Relaxed point defects in B2PAs (P3m1)

Each is one defect in a periodic cell, named by the atoms that it adds and removes. Nearby atoms may have rearranged, and its site needn't be the most stable one. Unless it was free, the lattice is the bulk crystal's, which may come from another functional.

One interstitial As atom (As19B36P18, charge -1), loosely relaxed in r2SCAN+rVV10:
73
Lattice="9.8182 0 0 4.9091 8.5028 0 0 0 10.8612" pbc="T T T"
B 3.275 1.912 0.014
B 6.547 1.898 0.012
B 9.789 1.872 0.037
B 8.183 4.736 0.001
B 4.906 4.762 0.014
B 6.523 7.563 0.033
P 12.736 6.635 1.404
P 9.84 7.568 1.933
P 3.341 1.94 1.978
P 6.594 1.917 1.981
P 9.876 2.005 1.998
P 8.202 4.744 1.97
P 11.377 4.681 1.968
P 4.925 4.811 1.982
P 6.742 7.562 2.006
As 14.054 8.112 2.025
B 1.73 0.998 2.622
B 4.972 0.965 2.596
B 3.288 3.832 2.604
B 6.558 3.813 2.597
B 9.817 3.806 2.613
B 11.295 6.531 2.569
B 8.3 6.64 2.593
B 8.255 1.212 2.752
B 5.309 6.571 2.804
As 11.506 6.641 4.633
As 1.671 0.974 4.706
As 4.944 0.972 4.687
As 3.304 3.804 4.689
As 6.574 3.802 4.694
As 9.841 3.804 4.69
As 8.237 6.64 4.676
As 8.208 1.017 4.758
As 5.009 6.611 4.776
B 3.302 1.914 5.439
B 11.481 4.745 5.392
B 8.207 4.751 5.43
B 9.86 7.584 5.393
B 13.143 7.585 5.384
B 6.558 1.925 5.466
B 9.858 1.924 5.461
B 4.94 4.722 5.467
B 6.615 7.593 5.463
P 11.449 4.714 7.344
P 9.807 7.577 7.343
P 3.284 1.908 7.411
P 6.547 1.909 7.418
P 9.83 1.897 7.414
P 4.921 4.721 7.414
P 8.183 4.738 7.395
P 6.568 7.582 7.409
P 13.087 7.558 7.361
B 11.405 6.592 7.899
B 4.921 0.958 8.041
B 8.183 0.957 8.033
B 3.277 3.801 8.049
B 9.818 3.787 8.024
B 4.932 6.621 8.004
B 8.19 6.629 8.027
B 1.651 0.963 8.071
B 6.556 3.794 8.059
As 11.309 6.554 9.921
As 8.153 0.919 10.129
As 4.906 0.96 10.131
As 3.266 3.805 10.147
As 6.543 3.797 10.147
As 9.789 3.751 10.11
As 4.891 6.627 10.074
As 8.153 6.628 10.115
As 1.632 0.957 10.171
B 12.921 7.46 10.583
B 11.413 4.712 10.844
B 9.788 7.562 10.825

One interstitial As atom (As19B36P18, charge -3), loosely relaxed in r2SCAN+rVV10:
73
Lattice="9.8182 0 0 4.9091 8.5028 0 0 0 10.8612" pbc="T T T"
B 8.167 4.711 0.018
B 11.452 4.72 0.019
B 6.533 7.535 0.008
B 13.085 7.545 0.02
B 9.802 7.553 0.014
P 3.285 1.869 1.934
P 6.501 1.891 1.873
P 9.814 1.866 1.928
P 4.896 4.712 1.933
P 8.17 4.706 1.988
P 11.453 4.715 1.977
P 6.535 7.53 1.98
P 9.802 7.55 1.982
P 13.073 7.543 1.988
B 1.695 0.931 2.548
B 8.13 0.976 2.457
B 4.901 0.939 2.594
B 3.275 3.76 2.598
B 6.519 3.773 2.599
B 9.821 3.754 2.616
B 4.898 6.565 2.617
B 8.179 6.598 2.616
B 11.443 6.613 2.612
As 8.047 1.806 4.286
As 2.184 0.789 4.48
As 4.958 0.945 4.689
As 3.249 3.751 4.699
As 6.5 3.777 4.716
As 9.89 3.808 4.704
As 4.944 6.314 4.703
As 8.195 6.591 4.698
As 11.491 6.669 4.694
As 9.607 0.212 4.894
B 8.187 4.7 5.422
B 11.491 4.786 5.438
B 6.514 7.488 5.427
B 9.835 7.557 5.421
B 3.403 1.948 5.463
B 6.515 1.873 5.467
B 4.865 4.567 5.495
B 13.167 7.396 5.518
B 9.774 2.03 5.577
P 3.271 1.883 7.385
P 6.556 1.856 7.383
P 9.787 1.931 7.438
P 4.892 4.683 7.405
P 8.169 4.718 7.379
P 11.458 4.728 7.396
P 6.515 7.545 7.365
P 9.819 7.544 7.386
P 13.087 7.515 7.418
B 1.625 0.934 7.996
B 4.901 0.931 8.018
B 8.181 0.931 8.038
B 3.26 3.759 8.038
B 6.551 3.758 8.023
B 4.91 6.595 8.035
B 8.17 6.615 8.024
B 9.814 3.803 8.064
B 11.449 6.602 8.063
As 1.644 0.926 10.096
As 4.896 0.927 10.09
As 8.176 0.938 10.119
As 3.258 3.769 10.111
As 6.54 3.778 10.097
As 9.814 3.789 10.134
As 4.9 6.604 10.121
As 8.173 6.603 10.122
As 11.444 6.608 10.143
B 3.278 1.881 10.837
B 6.513 1.893 10.804
B 9.826 1.886 10.831
B 4.897 4.71 10.843

One interstitial As atom (As19B36P18, charge +2, atomic moments summing to 0.5 μB), loosely relaxed in r2SCAN+rVV10:
73
Lattice="9.8182 0 0 4.9091 8.5028 0 0 0 10.8612" pbc="T T T"
As 10.002 1.794 1.832
P 6.437 1.809 1.877
P 3.316 1.864 1.936
P 4.868 4.732 1.924
P 11.522 4.746 1.918
P 8.187 4.861 1.867
P 6.574 7.532 1.931
P 9.84 7.547 1.934
P 13.099 7.497 1.918
B 8.124 0.828 2.633
B 1.796 0.866 2.637
B 4.882 0.898 2.595
B 3.286 3.756 2.595
B 6.482 3.819 2.597
B 9.902 3.9 2.646
B 4.934 6.612 2.593
B 11.474 6.607 2.589
B 8.219 6.657 2.601
P 8.228 2.823 2.888
As 1.683 0.924 4.695
As 4.926 0.928 4.675
As 8.196 0.879 4.742
As 3.296 3.768 4.682
As 6.534 3.794 4.729
As 9.889 3.81 4.75
As 4.934 6.604 4.679
As 8.208 6.615 4.68
As 11.481 6.602 4.679
B 3.304 1.882 5.413
B 6.553 1.874 5.406
B 9.853 1.873 5.394
B 4.9 4.728 5.431
B 8.203 4.731 5.412
B 11.52 4.737 5.446
B 6.567 7.539 5.412
B 9.846 7.545 5.408
B 13.112 7.503 5.439
P 3.302 1.878 7.371
P 6.562 1.877 7.375
P 9.846 1.876 7.371
P 4.925 4.713 7.391
P 8.202 4.719 7.379
P 11.491 4.721 7.395
P 6.568 7.541 7.37
P 9.844 7.545 7.373
P 13.113 7.53 7.39
B 1.674 0.928 7.983
B 4.933 0.932 8.002
B 8.202 0.93 7.99
B 3.301 3.763 8.018
B 6.571 3.769 8.007
B 9.846 3.778 7.992
B 4.938 6.603 8.016
B 8.208 6.61 7.999
B 11.477 6.607 8.019
As 1.685 0.919 10.057
As 4.926 0.927 10.085
As 8.196 0.919 10.072
As 3.297 3.76 10.097
As 6.564 3.773 10.098
As 9.851 3.785 10.074
As 4.934 6.603 10.095
As 8.206 6.619 10.081
As 11.472 6.606 10.096
B 9.851 1.871 10.694
B 3.297 1.871 10.832
B 6.565 1.874 10.8
B 4.922 4.716 10.83
B 8.206 4.724 10.796
B 11.485 4.715 10.825
B 6.566 7.546 10.827
B 9.839 7.547 10.834
B 13.112 7.54 10.824

One interstitial B atom (As18B37P18, charge +1), loosely relaxed in r2SCAN+rVV10:
73
Lattice="9.8182 0 0 4.9091 8.5028 0 0 0 10.8612" pbc="T T T"
B 9.779 1.828 0.022
B 6.479 7.558 0.017
B 0.937 0.55 1.036
P 3.378 1.942 1.944
P 6.543 1.891 1.955
P 9.682 1.895 1.973
P 4.912 4.719 1.957
P 8.188 4.724 1.952
P 11.472 4.716 1.955
P 6.49 7.442 1.973
P 9.826 7.573 1.954
P 13.081 7.552 1.953
B 1.748 1.005 2.484
B 8.128 0.928 2.609
B 4.943 0.957 2.599
B 3.3 3.797 2.599
B 6.554 3.782 2.596
B 9.846 3.794 2.606
B 4.87 6.578 2.612
B 8.214 6.629 2.603
B 11.449 6.608 2.588
As 1.619 0.936 4.632
As 4.911 0.947 4.682
As 8.161 0.937 4.691
As 3.277 3.779 4.682
As 6.549 3.781 4.684
As 9.821 3.781 4.689
As 4.894 6.599 4.694
As 8.186 6.616 4.688
As 11.449 6.608 4.678
B 3.257 1.88 5.388
B 6.537 1.895 5.421
B 9.806 1.88 5.393
B 4.91 4.713 5.422
B 8.182 4.724 5.419
B 11.456 4.719 5.416
B 13.078 7.55 5.418
B 6.533 7.554 5.394
B 9.817 7.56 5.416
P 3.269 1.886 7.374
P 6.542 1.893 7.381
P 9.804 1.883 7.374
P 4.911 4.716 7.382
P 8.182 4.723 7.393
P 11.454 4.72 7.383
P 6.534 7.548 7.375
P 9.815 7.558 7.383
P 13.08 7.551 7.382
B 1.618 0.935 7.984
B 4.914 0.946 8.011
B 8.175 0.94 8.012
B 3.276 3.782 8.012
B 6.55 3.781 8.025
B 9.826 3.772 8.021
B 4.902 6.609 8.012
B 8.179 6.622 8.023
B 11.449 6.61 8.022
As 8.17 0.922 10.1
As 1.78 1.02 10.112
As 4.958 0.954 10.095
As 3.308 3.816 10.098
As 6.563 3.787 10.112
As 9.848 3.762 10.119
As 4.888 6.614 10.099
As 8.187 6.642 10.12
As 11.443 6.603 10.113
B 6.57 1.897 10.848
B 4.931 4.739 10.85
B 8.196 4.729 10.849
B 13.075 7.546 10.848
B 9.821 7.575 10.849
B 3.391 1.954 10.852
B 11.471 4.712 10.85

P in place of one B atom (As18B35P19, charge +2), loosely relaxed in r2SCAN+rVV10:
72
Lattice="9.8182 0 0 4.9091 8.5028 0 0 0 10.8612" pbc="T T T"
P 6.542 1.892 1.946
P 3.407 1.968 1.892
P 9.678 1.982 1.893
P 4.911 4.717 1.946
P 8.176 4.718 1.944
P 11.457 4.735 1.941
P 6.554 7.385 1.894
P 9.828 7.555 1.941
P 13.093 7.559 1.939
P 1.631 0.939 2.621
B 4.937 0.934 2.6
B 8.157 0.941 2.599
B 3.276 3.81 2.602
B 6.546 3.778 2.595
B 9.824 3.817 2.605
B 4.892 6.593 2.6
B 8.217 6.597 2.605
B 11.465 6.621 2.592
As 4.92 0.942 4.687
As 8.177 0.945 4.686
As 3.276 3.791 4.688
As 6.548 3.78 4.68
As 9.821 3.793 4.691
As 4.907 6.608 4.686
As 8.195 6.608 4.691
As 11.461 6.618 4.678
As 1.639 0.944 4.898
B 3.308 1.91 5.438
B 6.546 1.894 5.416
B 9.784 1.913 5.439
B 4.915 4.72 5.417
B 8.177 4.72 5.419
B 11.456 4.731 5.415
B 6.549 7.514 5.44
B 9.825 7.556 5.415
B 13.093 7.558 5.413
P 3.286 1.897 7.408
P 6.546 1.891 7.382
P 9.807 1.898 7.407
P 4.911 4.721 7.383
P 8.181 4.721 7.384
P 11.456 4.728 7.381
P 6.548 7.542 7.409
P 9.822 7.556 7.381
P 13.092 7.558 7.38
B 1.64 0.946 8.023
B 4.92 0.943 8.016
B 8.179 0.945 8.015
B 3.276 3.79 8.016
B 6.549 3.78 8.017
B 9.822 3.791 8.015
B 4.907 6.61 8.015
B 8.194 6.61 8.016
B 11.461 6.617 8.014
As 1.639 0.945 10.119
As 4.923 0.936 10.098
As 8.173 0.941 10.096
As 3.273 3.796 10.098
As 6.546 3.779 10.104
As 9.822 3.796 10.096
As 4.901 6.606 10.097
As 8.197 6.606 10.097
As 11.459 6.617 10.102
B 3.286 1.898 10.809
B 6.545 1.889 10.84
B 9.806 1.901 10.808
B 4.91 4.722 10.84
B 8.18 4.721 10.839
B 11.454 4.728 10.839
B 6.548 7.54 10.809
B 9.821 7.555 10.839
B 13.094 7.559 10.837

P in place of one B atom (As18B35P19, charge +1, atomic moments summing to 0.4 μB), loosely relaxed in r2SCAN+rVV10:
72
Lattice="9.8182 0 0 4.9091 8.5028 0 0 0 10.8612" pbc="T T T"
P 3.537 2.015 1.884
P 9.618 1.962 1.908
P 11.461 4.711 1.944
P 6.531 7.393 1.911
P 9.826 7.56 1.945
P 13.085 7.555 1.943
P 6.544 1.885 1.951
P 4.909 4.725 1.951
P 8.178 4.723 1.952
B 4.967 0.941 2.596
B 8.14 0.944 2.595
P 1.622 0.971 2.551
B 3.3 3.815 2.596
B 6.546 3.778 2.593
B 9.812 3.801 2.599
B 4.896 6.595 2.597
B 8.202 6.605 2.6
B 11.458 6.607 2.58
As 4.921 0.945 4.681
As 8.175 0.949 4.68
As 3.28 3.785 4.682
As 6.548 3.78 4.68
As 9.818 3.787 4.687
As 4.91 6.608 4.681
As 8.189 6.61 4.687
As 11.46 6.615 4.67
As 1.632 0.944 4.834
B 3.298 1.901 5.428
B 6.545 1.894 5.419
B 9.79 1.904 5.436
B 4.913 4.721 5.418
B 8.178 4.722 5.421
B 11.457 4.727 5.41
B 6.546 7.527 5.438
B 9.824 7.556 5.41
B 13.092 7.559 5.407
P 3.281 1.893 7.403
P 6.545 1.891 7.383
P 9.811 1.893 7.407
P 4.911 4.721 7.383
P 8.181 4.722 7.387
P 11.456 4.724 7.378
P 6.546 7.549 7.41
P 9.821 7.556 7.378
P 13.091 7.557 7.375
B 1.64 0.948 8.045
B 4.92 0.941 8.016
B 8.178 0.943 8.016
B 3.276 3.789 8.016
B 6.548 3.78 8.022
B 9.822 3.787 8.02
B 4.907 6.611 8.017
B 8.191 6.612 8.021
B 11.46 6.615 8.014
As 4.926 0.938 10.097
As 8.17 0.94 10.098
As 3.278 3.791 10.098
As 6.545 3.777 10.111
As 9.817 3.788 10.104
As 4.903 6.606 10.1
As 8.192 6.608 10.105
As 11.458 6.611 10.106
As 1.642 0.952 10.162
B 3.316 1.907 10.828
B 6.544 1.885 10.846
B 9.786 1.897 10.829
B 4.909 4.722 10.845
B 8.179 4.723 10.846
B 11.455 4.718 10.841
B 6.543 7.534 10.828
B 9.82 7.556 10.841
B 13.091 7.556 10.839

As in place of one B atom (As19B35P18, charge +2), loosely relaxed in r2SCAN+rVV10:
72
Lattice="9.8182 0 0 4.9091 8.5028 0 0 0 10.8612" pbc="T T T"
P 6.54 1.889 1.947
P 3.446 1.992 1.875
P 9.632 2.014 1.875
P 4.907 4.716 1.947
P 8.177 4.718 1.945
P 11.458 4.735 1.939
P 6.558 7.324 1.876
P 9.828 7.556 1.938
P 13.097 7.562 1.936
As 1.626 0.932 2.641
B 4.944 0.939 2.596
B 8.147 0.949 2.595
B 3.282 3.814 2.598
B 6.545 3.777 2.594
B 9.819 3.822 2.602
B 4.893 6.58 2.597
B 8.219 6.589 2.602
B 11.467 6.622 2.589
As 4.918 0.943 4.686
As 8.179 0.947 4.685
As 3.276 3.789 4.687
As 6.548 3.78 4.679
As 9.821 3.792 4.69
As 4.91 6.608 4.685
As 8.194 6.609 4.69
As 11.462 6.619 4.674
As 1.64 0.945 4.968
B 6.546 1.894 5.414
B 4.915 4.72 5.415
B 8.177 4.72 5.417
B 11.457 4.732 5.411
B 9.825 7.556 5.411
B 13.094 7.559 5.409
B 3.314 1.913 5.455
B 9.78 1.917 5.455
B 6.55 7.508 5.455
P 3.291 1.9 7.42
P 6.546 1.891 7.38
P 9.801 1.901 7.419
P 4.911 4.721 7.38
P 8.181 4.721 7.382
P 11.456 4.728 7.377
P 6.548 7.535 7.42
P 9.823 7.557 7.378
P 13.093 7.559 7.376
B 1.64 0.946 8.033
B 4.924 0.942 8.017
B 8.175 0.944 8.015
B 3.277 3.794 8.016
B 6.548 3.78 8.016
B 9.821 3.795 8.015
B 4.905 6.607 8.016
B 8.197 6.607 8.015
B 11.461 6.618 8.011
As 1.638 0.944 10.131
As 4.926 0.936 10.094
As 8.17 0.941 10.092
As 3.272 3.799 10.093
As 6.546 3.779 10.104
As 9.821 3.8 10.091
As 4.898 6.603 10.093
As 8.201 6.603 10.092
As 11.46 6.618 10.101
B 3.292 1.902 10.801
B 6.545 1.889 10.84
B 9.798 1.907 10.8
B 4.908 4.721 10.84
B 8.181 4.721 10.838
B 11.454 4.728 10.838
B 6.549 7.528 10.801
B 9.82 7.556 10.837
B 13.095 7.56 10.836

As in place of one B atom (As19B35P18, charge +1, atomic moments summing to 0.5 μB), loosely relaxed in r2SCAN+rVV10:
72
Lattice="9.8182 0 0 4.9091 8.5028 0 0 0 10.8612" pbc="T T T"
P 3.556 2.043 1.856
P 9.568 2.017 1.872
P 11.461 4.719 1.942
P 6.539 7.3 1.879
P 9.823 7.563 1.944
P 13.09 7.558 1.943
P 6.543 1.884 1.954
P 4.904 4.725 1.955
P 8.186 4.726 1.955
B 4.961 0.945 2.594
B 8.139 0.95 2.593
As 1.636 0.96 2.573
B 3.298 3.82 2.593
B 6.548 3.78 2.593
B 9.811 3.815 2.598
B 4.894 6.58 2.596
B 8.21 6.591 2.6
B 11.459 6.614 2.578
As 4.915 0.947 4.681
As 8.177 0.951 4.681
As 3.279 3.782 4.682
As 6.548 3.78 4.68
As 9.819 3.786 4.688
As 4.913 6.607 4.682
As 8.188 6.609 4.688
As 11.46 6.616 4.667
As 1.63 0.94 4.913
B 3.299 1.903 5.448
B 6.543 1.893 5.418
B 4.912 4.719 5.417
B 8.179 4.72 5.421
B 11.457 4.729 5.407
B 9.824 7.556 5.407
B 13.092 7.558 5.404
B 9.785 1.909 5.456
B 6.547 7.516 5.457
P 3.287 1.896 7.416
P 6.545 1.891 7.381
P 9.804 1.898 7.42
P 4.911 4.721 7.381
P 8.181 4.721 7.385
P 11.456 4.726 7.375
P 6.547 7.538 7.422
P 9.821 7.556 7.375
P 13.091 7.557 7.373
B 1.64 0.946 8.049
B 4.924 0.941 8.017
B 8.174 0.943 8.017
B 3.277 3.793 8.017
B 6.548 3.78 8.024
B 9.822 3.793 8.019
B 4.903 6.607 8.019
B 8.196 6.607 8.021
B 11.46 6.616 8.012
As 4.929 0.938 10.093
As 8.167 0.939 10.094
As 3.278 3.798 10.093
As 6.547 3.778 10.114
As 9.819 3.796 10.097
As 4.899 6.603 10.096
As 8.198 6.604 10.099
As 11.459 6.614 10.105
As 1.64 0.948 10.163
B 3.318 1.913 10.809
B 6.545 1.885 10.848
B 9.779 1.907 10.813
B 4.908 4.724 10.847
B 8.182 4.724 10.847
B 11.456 4.722 10.839
B 6.545 7.517 10.815
B 9.82 7.557 10.841
B 13.093 7.558 10.839

B in place of one As atom (As35B73P36, charge -2), relaxed in r2SCAN+rVV10:
144
Lattice="9.8182 -5.6686 -5.4306 0 11.3371 -5.4306 9.8182 5.6686 5.4306" pbc="T T T"
P 9.816 1.897 -8.9
P 8.186 4.725 -8.901
P 11.455 4.761 -8.861
P 9.85 7.538 -8.862
P 13.059 7.538 -8.863
P 6.55 7.55 -8.9
B 9.823 3.786 -8.258
B 8.189 6.614 -8.259
B 11.455 6.615 -8.046
As 9.819 -1.895 -6.168
As 8.189 0.954 -6.177
As 11.454 0.953 -6.177
As 6.551 3.781 -6.18
As 9.861 3.834 -6.171
As 13.05 3.833 -6.172
As 4.921 6.613 -6.177
As 8.25 6.622 -6.172
B 11.455 6.615 -6.167
As 14.658 6.62 -6.173
As 3.268 9.45 -6.168
As 6.552 9.442 -6.177
As 9.844 9.383 -6.173
As 13.063 9.381 -6.173
As 16.355 9.441 -6.178
B 9.825 1.92 -5.451
B 13.083 1.92 -5.45
B 8.187 4.726 -5.455
B 14.723 4.725 -5.455
B 11.456 4.953 -5.519
B 10.016 7.442 -5.52
B 12.891 7.439 -5.52
B 6.576 7.547 -5.451
B 16.332 7.547 -5.451
B 8.205 10.368 -5.451
B 11.454 10.384 -5.456
B 14.703 10.367 -5.451
B 9.823 -3.784 -5.411
B 8.183 -0.942 -5.439
B 11.454 -0.939 -5.439
B 6.543 1.889 -5.445
B 4.909 4.719 -5.445
B 3.277 7.556 -5.439
B 1.635 10.397 -5.411
B 4.914 10.387 -5.439
B 17.993 10.387 -5.439
P 11.454 -0.95 -3.471
P 4.908 -0.946 -3.474
P 8.189 -0.949 -3.47
P 14.72 -0.948 -3.47
P 3.273 1.888 -3.471
P 6.547 1.888 -3.474
P 9.822 1.898 -3.481
P 13.086 1.899 -3.481
P 16.362 1.889 -3.475
P 1.636 4.722 -3.474
P 4.91 4.724 -3.474
P 8.186 4.725 -3.486
P 14.723 4.725 -3.487
P 17.999 4.722 -3.474
P 11.454 4.76 -3.524
P 9.85 7.536 -3.524
P 13.059 7.537 -3.525
P 3.274 7.565 -3.469
P 6.556 7.556 -3.481
P 16.353 7.556 -3.481
P 4.905 10.393 -3.471
P 8.189 10.381 -3.481
P 11.455 10.384 -3.487
P 14.721 10.381 -3.482
P 6.54 13.219 -3.47
P 9.818 13.223 -3.475
P 13.09 13.224 -3.475
B 9.831 3.793 -2.853
B 13.078 3.794 -2.853
B 8.2 6.617 -2.853
B 14.708 6.617 -2.854
B 9.824 9.427 -2.853
B 13.085 9.427 -2.854
B 6.546 -1.891 -2.838
B 9.821 -1.897 -2.829
B 13.088 -1.897 -2.829
B 4.909 0.945 -2.831
B 8.186 0.946 -2.839
B 11.454 0.945 -2.841
B 14.722 0.946 -2.839
B 3.273 3.778 -2.831
B 6.55 3.781 -2.839
B 16.358 3.781 -2.839
B 1.636 6.615 -2.837
B 4.912 6.617 -2.839
B 11.454 6.613 -2.817
B 17.996 6.616 -2.839
B 6.546 9.447 -2.841
B 16.363 9.447 -2.841
B 3.268 9.455 -2.828
B 4.901 12.282 -2.829
B 8.181 12.275 -2.839
B 11.454 12.275 -2.84
B 14.727 12.276 -2.839
As 11.454 0.936 -0.751
As 9.821 3.78 -0.757
As 13.086 3.78 -0.757
As 8.185 6.614 -0.757
As 14.724 6.615 -0.757
As 6.54 9.45 -0.751
As 9.818 9.441 -0.757
As 13.092 9.441 -0.758
As 1.635 0.944 -0.734
As 4.904 0.944 -0.738
As 8.188 0.931 -0.748
As 14.719 0.93 -0.747
As 18.004 0.944 -0.737
As 3.27 3.774 -0.737
As 6.544 3.777 -0.746
As 16.362 3.777 -0.747
As 4.902 6.624 -0.747
As 11.454 6.612 -0.744
As 8.167 12.281 -0.747
As 11.453 12.28 -0.747
As 9.82 15.119 -0.737
B 3.267 1.885 0.019
B 6.549 1.882 -0.009
B 9.821 1.889 -0.015
B 13.088 1.89 -0.015
B 16.359 1.883 -0.008
B 4.906 4.728 -0.009
B 8.185 4.724 -0.015
B 11.454 4.724 -0.007
B 14.723 4.725 -0.015
B 6.549 7.558 -0.015
B 9.819 7.555 -0.006
B 13.09 7.556 -0.007
B 8.182 10.387 -0.015
B 11.455 10.386 -0.015
B 9.812 13.225 -0.008
P 8.182 4.722 1.956
P 11.454 4.722 1.959
P 9.818 7.556 1.96
B 6.544 3.777 2.592
B 9.819 3.778 2.599
B 13.089 3.779 2.599
B 8.182 6.614 2.599
B 11.454 6.613 2.603
B 9.818 9.446 2.599

B in place of one P atom (As36B73P35, charge -2), relaxed in r2SCAN+rVV10:
144
Lattice="9.8182 -5.6686 -5.4306 0 11.3371 -5.4306 9.8182 5.6686 5.4306" pbc="T T T"
P 9.818 1.899 -8.904
P 8.198 4.771 -8.902
P 11.44 4.769 -8.903
P 6.591 7.551 -8.903
B 9.818 7.556 -8.911
P 13.046 7.55 -8.903
B 9.819 3.792 -8.278
B 8.316 6.695 -8.325
B 11.324 6.692 -8.324
As 9.818 -1.927 -6.153
As 8.184 0.939 -6.177
As 11.453 0.939 -6.177
As 6.552 3.786 -6.184
As 9.818 3.786 -6.185
As 13.084 3.786 -6.184
As 4.916 6.619 -6.184
As 8.202 6.627 -6.22
As 11.434 6.627 -6.22
As 14.72 6.619 -6.184
As 6.549 9.446 -6.186
As 9.818 9.423 -6.22
As 13.086 9.446 -6.186
As 3.267 9.455 -6.176
As 16.369 9.455 -6.177
B 6.56 7.554 -5.45
B 8.194 10.381 -5.45
B 8.189 -0.949 -5.44
B 11.447 -0.949 -5.44
B 6.549 1.894 -5.445
B 9.819 1.895 -5.447
B 13.088 1.895 -5.445
B 4.912 4.727 -5.447
B 8.185 4.741 -5.45
B 11.452 4.741 -5.45
B 14.725 4.727 -5.447
B 3.277 7.561 -5.444
B 9.818 7.558 -5.429
B 13.076 7.554 -5.45
B 16.36 7.561 -5.444
B 1.636 10.403 -5.44
B 4.913 10.392 -5.447
B 11.443 10.382 -5.45
B 14.724 10.391 -5.447
B 18.001 10.403 -5.44
B 9.817 -3.778 -5.287
P 8.212 -0.979 -3.472
P 11.424 -0.98 -3.472
P 4.915 -0.947 -3.474
P 14.722 -0.947 -3.474
P 3.271 1.889 -3.471
P 6.551 1.885 -3.476
P 9.819 1.883 -3.478
P 13.087 1.887 -3.476
P 16.366 1.888 -3.472
P 1.633 4.725 -3.471
P 4.91 4.725 -3.478
P 8.183 4.727 -3.482
P 11.455 4.728 -3.482
P 14.728 4.726 -3.479
P 18.003 4.724 -3.471
P 3.271 7.567 -3.475
P 6.548 7.558 -3.483
P 9.818 7.559 -3.476
P 13.089 7.558 -3.482
P 16.367 7.566 -3.475
P 4.904 10.397 -3.478
P 8.185 10.391 -3.482
P 11.453 10.392 -3.482
P 14.734 10.397 -3.478
P 6.541 13.226 -3.476
P 9.819 13.228 -3.478
P 13.098 13.227 -3.476
B 9.818 -2.041 -2.894
B 6.553 -1.892 -2.848
B 13.083 -1.893 -2.849
B 4.91 0.946 -2.838
B 8.185 0.926 -2.847
B 11.453 0.926 -2.847
B 14.727 0.945 -2.838
B 3.273 3.782 -2.837
B 6.547 3.78 -2.841
B 9.819 3.779 -2.843
B 13.09 3.781 -2.84
B 16.363 3.781 -2.837
B 1.636 6.617 -2.838
B 4.909 6.617 -2.841
B 8.183 6.616 -2.835
B 11.454 6.616 -2.835
B 14.728 6.618 -2.84
B 18.002 6.616 -2.838
B 9.819 9.448 -2.834
B 3.257 9.463 -2.847
B 6.545 9.45 -2.843
B 13.093 9.45 -2.842
B 16.381 9.463 -2.847
B 4.892 12.292 -2.846
B 8.182 12.283 -2.84
B 11.457 12.283 -2.84
B 14.746 12.292 -2.847
As 8.184 0.936 -0.754
As 11.453 0.936 -0.754
As 9.818 3.78 -0.751
As 6.544 9.449 -0.751
As 13.092 9.45 -0.751
As 4.902 0.949 -0.747
As 14.733 0.948 -0.746
As 1.602 0.967 -0.723
As 18.033 0.967 -0.724
As 3.265 3.777 -0.746
As 6.544 3.778 -0.749
As 13.092 3.779 -0.749
As 16.37 3.778 -0.746
As 4.906 6.615 -0.749
As 8.182 6.614 -0.748
As 11.453 6.615 -0.748
As 14.729 6.616 -0.748
As 9.818 9.449 -0.747
As 8.182 12.285 -0.748
As 11.455 12.286 -0.748
As 9.818 15.127 -0.746
B 3.265 1.888 -0.01
B 6.548 1.885 -0.015
B 9.819 1.887 -0.016
B 13.089 1.886 -0.014
B 16.371 1.888 -0.01
B 4.906 4.723 -0.013
B 8.181 4.723 -0.01
B 11.455 4.724 -0.01
B 14.73 4.724 -0.013
B 6.545 7.559 -0.01
B 9.818 7.559 -0.006
B 13.091 7.56 -0.01
B 8.181 10.394 -0.01
B 11.455 10.395 -0.009
B 9.818 13.233 -0.012
P 8.181 4.728 1.959
P 11.455 4.729 1.959
P 9.818 7.56 1.961
B 6.544 3.782 2.593
B 9.818 3.782 2.594
B 13.091 3.783 2.593
B 8.183 6.617 2.608
B 11.453 6.617 2.609
B 9.818 9.449 2.609
